Relaxed structures from a DFT study of WCl5 adsorbed on fluorinated α-Al2O3(0001), with 15.3 bridging F per nm²

They can include metastable forms and reference structures, such as a clean host or a free molecule. Learned potentials proposed many of the starting structures, and made any amorphous part.

The free adsorbate (5 Cl and 1 W atoms, net moment 1 μB), relaxed in r2SCAN+rVV10:
6
pbc="F F F"
W -0.036 0.01 -0.011
Cl 0.759 0.283 -2.162
Cl -2.135 0.069 -0.748
Cl -0.772 -0.279 2.158
Cl 1.094 -1.915 0.139
Cl 1.09 1.832 0.624

A slab (42 Al, 5 Cl, 42 F, 42 O and 1 W atoms, net moment 1 μB), relaxed in r2SCAN+rVV10 with the first 28 atoms held:
132
Lattice="12.5758 0 0 -6.2879 10.891 0 0 0 27" pbc="T T F"
F 10.91 0.639 5
F 1.387 1.123 5.001
F 3.873 1.349 5.001
F 6.419 2.195 5.001
F 9.472 2.679 5
F -0.618 2.905 5
F 1.928 3.751 5
F 4.981 4.235 5
F 7.466 4.461 5
F -2.563 5.307 5
F 0.489 5.791 5
F 2.975 6.017 5
F 5.521 6.863 5
F -4.002 7.347 5
F -1.516 7.573 5
F 1.03 8.419 5.001
F 4.082 8.903 5
F 6.568 9.129 5
F -3.462 9.975 5
F -0.409 10.459 5
F 2.077 10.684 5
Al 5.391 1.038 5.824
Al 0.899 2.593 5.824
Al 8.984 4.149 5.824
Al 4.492 5.705 5.824
Al 0.001 7.261 5.824
Al -4.49 8.817 5.824
Al 3.594 10.373 5.824
Al 2.696 0.519 6.153
Al 10.78 2.075 6.152
Al 6.288 3.631 6.152
Al 1.797 5.186 6.152
Al -2.694 6.742 6.152
Al 5.391 8.298 6.152
Al 0.899 9.854 6.152
O 4.28 0.076 7.066
O 6.778 0.556 7.065
O 9.605 0.924 7.066
O -0.212 1.632 7.066
O 2.287 2.112 7.066
O 5.113 2.48 7.066
O 7.873 3.188 7.065
O 10.372 3.668 7.066
O 0.622 4.036 7.066
O 3.382 4.744 7.066
O 5.88 5.224 7.066
O 8.707 5.592 7.065
O -1.11 6.3 7.066
O 1.388 6.78 7.066
O 4.215 7.148 7.066
O 6.975 7.855 7.066
O -3.103 8.335 7.066
O -0.276 8.704 7.066
O 2.483 9.412 7.066
O 4.982 9.891 7.066
O -4.768 10.259 7.066
Al 0.001 0 7.881
Al 8.085 1.556 7.879
Al 3.594 3.112 7.883
Al -0.897 4.668 7.882
Al 7.187 6.223 7.88
Al 2.696 7.779 7.88
Al -1.796 9.335 7.882
Al 5.389 1.037 8.425
Al 0.899 2.593 8.426
Al 8.986 4.149 8.425
Al 4.491 5.705 8.425
Al 0 7.261 8.426
Al -4.491 8.817 8.426
Al 3.594 10.373 8.426
O 8.361 0.113 9.242
O 11.188 0.482 9.242
O 1.111 0.959 9.239
O 3.871 1.669 9.242
O 6.698 2.038 9.24
O 9.198 2.517 9.241
O -0.621 3.225 9.242
O 2.206 3.595 9.241
O 4.705 4.073 9.241
O 7.464 4.781 9.239
O -2.285 5.15 9.242
O 0.215 5.629 9.242
O 2.971 6.338 9.241
O 5.799 6.705 9.243
O 8.299 7.185 9.242
O -1.519 7.893 9.243
O 1.307 8.263 9.242
O 3.807 8.741 9.242
O 6.565 9.446 9.242
O -3.183 9.817 9.241
O -0.684 10.297 9.243
Al 2.694 0.518 10.162
Al 10.781 2.075 10.164
Al 6.289 3.629 10.152
Al 1.797 5.187 10.163
Al -2.693 6.742 10.165
Al 5.391 8.298 10.162
Al 0.898 9.855 10.163
Al 0.001 -0.001 10.477
Al 8.087 1.557 10.473
Al 3.59 3.111 10.482
Al -0.896 4.668 10.478
Al 7.189 6.224 10.475
Al 2.694 7.781 10.474
Al -1.796 9.336 10.478
F 7.058 0.405 11.313
F 9.599 1.244 11.312
F -0.485 1.468 11.311
F 2.553 1.954 11.299
F 5.11 2.801 11.308
F 7.602 3.028 11.303
F -1.926 3.513 11.31
F 0.619 4.355 11.31
F 3.112 4.587 11.305
F 6.163 5.064 11.309
F 8.702 5.909 11.31
F -1.382 6.137 11.311
F 1.668 6.626 11.312
F 4.208 7.467 11.311
F 6.697 7.688 11.314
F -2.825 8.181 11.311
F -0.281 9.025 11.312
F 2.209 9.249 11.311
F 5.26 9.735 11.311
F -4.772 10.573 11.308
F -2.282 10.806 11.31
Cl 4.678 5.807 14.025
Cl 6.394 2.197 14.225
Cl 3.265 2.937 14.323
W 5.233 3.911 15.056
Cl 7.189 4.882 15.805
Cl 4.538 3.686 17.169

A slab (42 Al, 5 Cl, 42 F, 42 O and 1 W atoms, net moment 1 μB), relaxed in r2SCAN+rVV10 with the first 28 atoms held:
132
Lattice="12.5758 0 0 -6.2879 10.891 0 0 0 27" pbc="T T F"
F 10.91 0.639 5
F 1.387 1.123 5.001
F 3.873 1.349 5.001
F 6.419 2.195 5.001
F 9.472 2.679 5
F -0.618 2.905 5
F 1.928 3.751 5
F 4.981 4.235 5
F 7.466 4.461 5
F -2.563 5.307 5
F 0.489 5.791 5
F 2.975 6.017 5
F 5.521 6.863 5
F -4.002 7.347 5
F -1.516 7.573 5
F 1.03 8.419 5.001
F 4.082 8.903 5
F 6.568 9.129 5
F -3.462 9.975 5
F -0.409 10.459 5
F 2.077 10.684 5
Al 5.391 1.038 5.824
Al 0.899 2.593 5.824
Al 8.984 4.149 5.824
Al 4.492 5.705 5.824
Al 0.001 7.261 5.824
Al -4.49 8.817 5.824
Al 3.594 10.373 5.824
Al 2.696 0.518 6.153
Al 10.78 2.075 6.153
Al 6.289 3.631 6.153
Al 1.797 5.186 6.152
Al -2.694 6.742 6.152
Al 5.391 8.298 6.152
Al 0.899 9.854 6.153
O 4.28 0.076 7.066
O 6.779 0.556 7.066
O 9.605 0.924 7.066
O -0.212 1.632 7.066
O 2.287 2.111 7.065
O 5.114 2.48 7.066
O 7.873 3.188 7.066
O 10.371 3.668 7.066
O 0.622 4.035 7.066
O 3.382 4.744 7.065
O 5.88 5.224 7.066
O 8.706 5.591 7.066
O -1.11 6.3 7.065
O 1.389 6.78 7.065
O 4.215 7.148 7.065
O 6.975 7.856 7.066
O -3.103 8.336 7.066
O -0.276 8.704 7.066
O 2.483 9.412 7.066
O 4.982 9.891 7.066
O -4.768 10.259 7.066
Al 0.001 0 7.881
Al 8.086 1.556 7.882
Al 3.594 3.111 7.879
Al -0.898 4.668 7.882
Al 7.188 6.224 7.881
Al 2.696 7.78 7.879
Al -1.796 9.335 7.882
Al 5.391 1.037 8.426
Al 0.898 2.593 8.425
Al 8.983 4.149 8.426
Al 4.494 5.704 8.425
Al 0 7.262 8.425
Al -4.49 8.816 8.425
Al 3.594 10.373 8.426
O 8.362 0.112 9.243
O 11.189 0.483 9.243
O 1.113 0.961 9.242
O 3.871 1.668 9.24
O 6.697 2.038 9.242
O 9.197 2.517 9.243
O -0.621 3.225 9.242
O 2.207 3.594 9.239
O 4.706 4.073 9.242
O 7.463 4.78 9.242
O -2.286 5.15 9.242
O 0.213 5.629 9.239
O 2.973 6.335 9.24
O 5.799 6.706 9.242
O 8.298 7.184 9.242
O -1.52 7.893 9.241
O 1.308 8.262 9.241
O 3.808 8.74 9.242
O 6.565 9.448 9.242
O -3.184 9.817 9.241
O -0.684 10.296 9.242
Al 2.696 0.517 10.161
Al 10.781 2.076 10.164
Al 6.289 3.63 10.165
Al 1.797 5.186 10.154
Al -2.695 6.743 10.164
Al 5.391 8.298 10.161
Al 0.899 9.854 10.165
Al 0.001 0 10.476
Al 8.086 1.556 10.478
Al 3.596 3.109 10.472
Al -0.898 4.67 10.48
Al 7.187 6.223 10.477
Al 2.694 7.779 10.474
Al -1.795 9.335 10.478
F 7.057 0.401 11.312
F 9.601 1.243 11.311
F -0.483 1.468 11.313
F 2.565 1.956 11.306
F 5.107 2.799 11.311
F 7.599 3.025 11.311
F -1.924 3.513 11.313
F 0.623 4.351 11.299
F 3.105 4.574 11.312
F 6.156 5.07 11.312
F 8.701 5.91 11.311
F -1.383 6.141 11.306
F 1.667 6.621 11.306
F 4.21 7.465 11.31
F 6.699 7.691 11.311
F -2.827 8.181 11.309
F -0.28 9.021 11.31
F 2.211 9.246 11.312
F 5.26 9.735 11.311
F -4.773 10.579 11.312
F -2.282 10.804 11.31
Cl 1.116 2.834 14.06
Cl 3.353 6.125 14.162
Cl 0.14 5.88 14.332
W 1.953 4.644 15.065
Cl 3.745 3.389 15.805
Cl 1.279 4.922 17.177

A slab (42 Al, 5 Cl, 42 F, 42 O and 1 W atoms, net moment 1 μB), relaxed in r2SCAN+rVV10 with the first 28 atoms held:
132
Lattice="12.5758 0 0 -6.2879 10.891 0 0 0 27" pbc="T T F"
F 10.91 0.639 5
F 1.387 1.123 5.001
F 3.873 1.349 5.001
F 6.419 2.195 5.001
F 9.472 2.679 5
F -0.618 2.905 5
F 1.928 3.751 5
F 4.981 4.235 5
F 7.466 4.461 5
F -2.563 5.307 5
F 0.489 5.791 5
F 2.975 6.017 5
F 5.521 6.863 5
F -4.002 7.347 5
F -1.516 7.573 5
F 1.03 8.419 5.001
F 4.082 8.903 5
F 6.568 9.129 5
F -3.462 9.975 5
F -0.409 10.459 5
F 2.077 10.684 5
Al 5.391 1.038 5.824
Al 0.899 2.593 5.824
Al 8.984 4.149 5.824
Al 4.492 5.705 5.824
Al 0.001 7.261 5.824
Al -4.49 8.817 5.824
Al 3.594 10.373 5.824
Al 2.696 0.519 6.153
Al 10.78 2.075 6.152
Al 6.289 3.631 6.153
Al 1.798 5.186 6.152
Al -2.694 6.742 6.152
Al 5.391 8.298 6.152
Al 0.899 9.854 6.153
O 4.28 0.076 7.066
O 6.779 0.556 7.066
O 9.605 0.924 7.066
O -0.212 1.632 7.066
O 2.287 2.112 7.066
O 5.114 2.48 7.066
O 7.874 3.188 7.066
O 10.372 3.668 7.066
O 0.622 4.036 7.065
O 3.382 4.744 7.066
O 5.88 5.224 7.066
O 8.707 5.592 7.066
O -1.11 6.3 7.065
O 1.389 6.78 7.065
O 4.215 7.148 7.065
O 6.975 7.855 7.066
O -3.103 8.335 7.066
O -0.276 8.703 7.066
O 2.484 9.412 7.066
O 4.982 9.891 7.066
O -4.768 10.259 7.066
Al 0.001 0 7.88
Al 8.085 1.556 7.881
Al 3.594 3.112 7.883
Al -0.897 4.668 7.88
Al 7.188 6.224 7.881
Al 2.696 7.78 7.879
Al -1.796 9.336 7.882
Al 5.391 1.038 8.426
Al 0.9 2.592 8.425
Al 8.984 4.149 8.426
Al 4.493 5.704 8.425
Al 0 7.262 8.425
Al -4.491 8.816 8.426
Al 3.594 10.373 8.426
O 8.363 0.112 9.242
O 11.189 0.482 9.242
O 1.112 0.96 9.241
O 3.87 1.668 9.241
O 6.7 2.038 9.239
O 9.199 2.517 9.242
O -0.62 3.224 9.243
O 2.206 3.594 9.241
O 4.705 4.073 9.242
O 7.463 4.781 9.241
O -2.286 5.15 9.242
O 0.214 5.629 9.239
O 2.973 6.337 9.239
O 5.798 6.706 9.242
O 8.298 7.184 9.242
O -1.52 7.892 9.242
O 1.308 8.263 9.24
O 3.808 8.74 9.242
O 6.565 9.447 9.242
O -3.184 9.817 9.242
O -0.684 10.297 9.242
Al 2.695 0.518 10.163
Al 10.78 2.075 10.162
Al 6.29 3.63 10.162
Al 1.798 5.187 10.152
Al -2.695 6.743 10.164
Al 5.39 8.297 10.163
Al 0.898 9.855 10.164
Al 8.086 1.556 10.477
Al 3.597 3.109 10.482
Al -0.899 4.669 10.475
Al 7.186 6.222 10.478
Al 2.694 7.781 10.473
Al -1.796 9.336 10.478
Al -6.287 10.888 10.474
F 7.057 0.402 11.311
F 9.601 1.243 11.311
F -0.485 1.466 11.312
F 2.558 1.957 11.306
F 5.117 2.789 11.299
F 7.603 3.027 11.308
F -1.921 3.512 11.314
F 0.619 4.36 11.309
F 3.105 4.58 11.309
F 6.156 5.067 11.31
F 8.702 5.91 11.311
F -1.382 6.137 11.31
F 1.662 6.625 11.303
F 4.207 7.465 11.312
F 6.699 7.69 11.312
F -2.825 8.181 11.311
F -0.281 9.022 11.31
F 2.21 9.247 11.312
F 5.259 9.735 11.311
F -4.774 10.578 11.312
F -2.283 10.805 11.31
Cl 0.728 2.706 14.029
Cl 2.99 6.003 14.223
Cl 3.919 2.925 14.323
W 2.09 4.14 15.057
Cl 0.27 5.345 15.806
Cl 2.633 3.651 17.169

A slab (42 Al, 5 Cl, 42 F, 42 O and 1 W atoms, net moment 1 μB), relaxed in r2SCAN+rVV10 with the first 28 atoms held:
132
Lattice="12.5758 0 0 -6.2879 10.891 0 0 0 27" pbc="T T F"
F 10.91 0.639 5
F 1.387 1.123 5.001
F 3.873 1.349 5.001
F 6.419 2.195 5.001
F 9.472 2.679 5
F -0.618 2.905 5
F 1.928 3.751 5
F 4.981 4.235 5
F 7.466 4.461 5
F -2.563 5.307 5
F 0.489 5.791 5
F 2.975 6.017 5
F 5.521 6.863 5
F -4.002 7.347 5
F -1.516 7.573 5
F 1.03 8.419 5.001
F 4.082 8.903 5
F 6.568 9.129 5
F -3.462 9.975 5
F -0.409 10.459 5
F 2.077 10.684 5
Al 5.391 1.038 5.824
Al 0.899 2.593 5.824
Al 8.984 4.149 5.824
Al 4.492 5.705 5.824
Al 0.001 7.261 5.824
Al -4.49 8.817 5.824
Al 3.594 10.373 5.824
Al 2.696 0.518 6.153
Al 10.78 2.074 6.152
Al 6.289 3.631 6.152
Al 1.797 5.186 6.152
Al -2.694 6.742 6.152
Al 5.391 8.298 6.152
Al 0.899 9.854 6.153
O 4.28 0.076 7.066
O 6.778 0.556 7.066
O 9.604 0.924 7.066
O -0.212 1.632 7.066
O 2.287 2.112 7.066
O 5.113 2.48 7.066
O 7.873 3.188 7.066
O 10.371 3.667 7.066
O 0.622 4.036 7.066
O 3.381 4.744 7.065
O 5.88 5.224 7.066
O 8.707 5.591 7.066
O -1.109 6.3 7.066
O 1.389 6.78 7.066
O 4.215 7.148 7.066
O 6.975 7.856 7.066
O -3.103 8.335 7.066
O -0.276 8.703 7.066
O 2.483 9.412 7.066
O 4.981 9.892 7.066
O -4.767 10.259 7.066
Al 0.001 0 7.881
Al 8.085 1.556 7.88
Al 3.594 3.112 7.879
Al -0.897 4.668 7.88
Al 7.187 6.224 7.883
Al 2.695 7.78 7.882
Al -1.796 9.335 7.882
Al 5.39 1.036 8.425
Al 0.899 2.593 8.426
Al 8.984 4.15 8.425
Al 4.492 5.706 8.425
Al 0.001 7.261 8.426
Al -4.491 8.817 8.426
Al 3.594 10.373 8.426
O 8.362 0.113 9.243
O 11.187 0.484 9.242
O 1.113 0.962 9.242
O 3.869 1.668 9.241
O 6.697 2.038 9.239
O 9.196 2.518 9.243
O -0.621 3.225 9.242
O 2.206 3.594 9.242
O 4.705 4.073 9.239
O 7.464 4.781 9.241
O -2.284 5.15 9.241
O 0.216 5.629 9.242
O 2.973 6.336 9.242
O 5.799 6.705 9.242
O 8.3 7.184 9.241
O -1.519 7.891 9.242
O 1.308 8.261 9.243
O 3.807 8.74 9.241
O 6.564 9.45 9.239
O -3.184 9.817 9.242
O -0.684 10.296 9.242
Al 2.695 0.517 10.164
Al 10.78 2.075 10.162
Al 6.288 3.631 10.152
Al 1.799 5.187 10.163
Al -2.693 6.742 10.163
Al 5.39 8.3 10.162
Al 0.899 9.853 10.165
Al 0 0 10.477
Al 8.085 1.554 10.475
Al 3.593 3.11 10.473
Al -0.895 4.669 10.474
Al 7.188 6.228 10.482
Al 2.697 7.779 10.478
Al -1.796 9.334 10.478
F 7.055 0.401 11.311
F 9.598 1.248 11.314
F -0.486 1.47 11.311
F 2.566 1.957 11.312
F 5.111 2.794 11.303
F 7.593 3.023 11.309
F -1.924 3.514 11.311
F 0.619 4.354 11.311
F 3.111 4.577 11.312
F 6.16 5.066 11.308
F 8.705 5.904 11.306
F -1.382 6.135 11.312
F 1.669 6.623 11.312
F 4.212 7.465 11.31
F 6.705 7.704 11.299
F -2.825 8.178 11.31
F -0.281 9.021 11.311
F 2.21 9.248 11.311
F 5.256 9.738 11.308
F -4.773 10.578 11.311
F -2.282 10.804 11.311
Cl 8.97 3.933 14.03
Cl 4.983 4.238 14.221
Cl 7.179 6.585 14.324
W 7.045 4.393 15.056
Cl 6.914 2.213 15.805
Cl 7.186 5.107 17.169

A slab (42 Al, 5 Cl, 42 F, 42 O and 1 W atoms, net moment 1 μB), relaxed in r2SCAN+rVV10 with the first 28 atoms held:
132
Lattice="12.5758 0 0 -6.2879 10.891 0 0 0 27" pbc="T T F"
F 10.91 0.64 5
F 1.39 1.12 5
F 3.87 1.35 5
F 6.42 2.19 5
F 9.47 2.68 5
F -0.62 2.9 5
F 1.93 3.75 5
F 4.98 4.24 5
F 7.47 4.46 5
F -2.56 5.31 5
F 0.49 5.79 5
F 2.98 6.02 5
F 5.52 6.86 5
F -4 7.35 5
F -1.52 7.57 5
F 1.03 8.42 5
F 4.08 8.9 5
F 6.57 9.13 5
F -3.46 9.98 5
F -0.41 10.46 5
F 2.08 10.68 5
Al 5.39 1.04 5.82
Al 0.9 2.59 5.82
Al 8.98 4.15 5.82
Al 4.49 5.7 5.82
Al 0 7.26 5.82
Al -4.49 8.82 5.82
Al 3.59 10.37 5.82
Al 2.697 0.519 6.155
Al 10.778 2.074 6.153
Al 6.289 3.63 6.153
Al 1.797 5.186 6.153
Al -2.695 6.742 6.154
Al 5.39 8.296 6.152
Al 0.897 9.854 6.154
O 4.281 0.076 7.065
O 6.778 0.556 7.065
O 9.603 0.923 7.065
O -0.212 1.631 7.064
O 2.286 2.112 7.065
O 5.112 2.48 7.063
O 7.872 3.187 7.064
O 10.37 3.668 7.064
O 0.621 4.034 7.063
O 3.381 4.743 7.064
O 5.88 5.223 7.064
O 8.705 5.591 7.063
O -1.11 6.3 7.065
O 1.388 6.779 7.064
O 4.215 7.146 7.066
O 6.975 7.856 7.064
O -3.103 8.336 7.065
O -0.277 8.703 7.064
O 2.482 9.41 7.066
O 4.98 9.89 7.064
O -4.768 10.259 7.065
Al -0.001 -0.001 7.878
Al 8.085 1.555 7.881
Al 3.593 3.112 7.88
Al -0.898 4.667 7.88
Al 7.187 6.224 7.878
Al 2.695 7.778 7.881
Al -1.796 9.335 7.88
Al 5.39 1.036 8.423
Al 0.897 2.593 8.423
Al 8.984 4.148 8.423
Al 4.492 5.706 8.423
Al 0.001 7.26 8.424
Al -4.491 8.816 8.423
Al 3.592 10.371 8.424
O 8.361 0.112 9.241
O 11.187 0.482 9.24
O 1.111 0.961 9.239
O 3.87 1.668 9.239
O 6.696 2.037 9.239
O 9.196 2.516 9.24
O -0.622 3.224 9.24
O 2.205 3.593 9.24
O 4.704 4.071 9.237
O 7.463 4.779 9.238
O -2.286 5.149 9.238
O 0.215 5.627 9.239
O 2.972 6.335 9.241
O 5.799 6.707 9.24
O 8.298 7.184 9.239
O -1.52 7.892 9.239
O 1.307 8.261 9.241
O 3.807 8.74 9.242
O 6.565 9.447 9.241
O -3.185 9.818 9.24
O -0.685 10.296 9.242
Al 2.696 0.519 10.157
Al 10.779 2.075 10.162
Al 6.287 3.628 10.157
Al 1.797 5.186 10.162
Al -2.694 6.74 10.16
Al 5.39 8.297 10.162
Al 0.898 9.853 10.163
Al 12.573 0.001 10.471
Al 8.084 1.556 10.476
Al 3.593 3.112 10.474
Al -0.898 4.668 10.476
Al 7.187 6.22 10.472
Al 2.696 7.778 10.477
Al -1.796 9.334 10.475
F 7.055 0.401 11.31
F 9.599 1.243 11.31
F -0.486 1.468 11.309
F 2.565 1.955 11.309
F 5.107 2.796 11.308
F 7.597 3.025 11.309
F -1.928 3.513 11.309
F 0.617 4.353 11.309
F 3.108 4.58 11.309
F 6.148 5.067 11.298
F 8.702 5.907 11.304
F -1.379 6.14 11.302
F 1.666 6.623 11.309
F 4.212 7.465 11.31
F 6.703 7.688 11.314
F -2.829 8.18 11.306
F -0.283 9.021 11.31
F 2.209 9.247 11.31
F 5.265 9.734 11.312
F -4.774 10.58 11.306
F -2.286 10.801 11.312
Cl -4.339 9.247 14.045
Cl 7.125 5.554 14.24
Cl -2.461 6.661 14.406
W 8.059 7.353 15.199
Cl 5.967 7.988 15.945
Cl -3.816 7.105 17.3

The free adsorbate (5 Cl and 1 W atoms, net moment 1 μB), relaxed in r2SCAN+rVV10:
6
pbc="F F F"
W 0.014 0 -0.037
Cl -1.957 -0.971 -0.747
Cl -0.515 1.883 -1.107
Cl 1.961 0.972 0.735
Cl -0.685 -0.206 2.08
Cl 1.182 -1.678 -0.924
